Relaxed crystal structures

BeB6C (C2/m), relaxed in r2SCAN:
{"group": "C2/m", "cell": {"a": 9.666, "b": 5.627, "c": 5.23, "beta": 127.67}, "sites": [["B", "4i", -0.0055, 0, -0.3419], ["B", "8j", -0.163, 0.1615, -0.3358], ["B", "4i", 0.1934, 0, 0.0573], ["B", "8j", -0.0613, 0.257, 0.0772], ["C", "4i", 0.3829, 0, 0.1485], ["Be", "4i", 0.5988, 0, 0.4906]]}

WB2 (P6/mmm), no spin, relaxed in r2SCAN:
{"group": "P6/mmm", "cell": {"a": 3.005, "c": 3.355}, "sites": [["W", "1a", 0, 0, 0], ["B", "2d", "1/3", "2/3", 0.5]]}

C (Fd-3m), no spin, relaxed in r2SCAN:
{"group": "Fd-3m", "origin": 1, "cell": {"a": 3.56}, "sites": [["C", "8a", 0, 0, 0]]}

Re2BeB3 (P3m1), relaxed in r2SCAN:
{"group": "P3m1", "cell": {"a": 2.912, "c": 7.744}, "sites": [["Re", "1b", "1/3", "2/3", 0], ["B", "1c", "2/3", "1/3", 0.1898], ["B", "1b", "1/3", "2/3", 0.2819], ["Re", "1c", "2/3", "1/3", 0.4808], ["B", "1b", "1/3", "2/3", 0.6677], ["Be", "1c", "2/3", "1/3", 0.7828]]}

W2ReB6 (Cmcm), relaxed in r2SCAN:
{"group": "Cmcm", "cell": {"a": 8.737, "b": 5.048, "c": 7.64}, "sites": [["Re", "4c", 0, 0.3342, 0.25], ["W", "8g", 0.3338, 0.3328, 0.25], ["B", "8f", 0, 0.3335, 0.5429], ["B", "16h", 0.3336, 0.3333, 0.5424]]}

WReB4 (Pmmn), relaxed in r2SCAN:
{"group": "Pmmn", "origin": 2, "cell": {"a": 7.595, "b": 2.917, "c": 5.031}, "sites": [["W", "2a", 0.25, 0.25, 0.9145], ["Re", "2b", 0.25, 0.75, 0.4204], ["B", "4f", 0.5423, 0.25, 0.9167], ["B", "4f", 0.5456, 0.75, 0.4173]]}
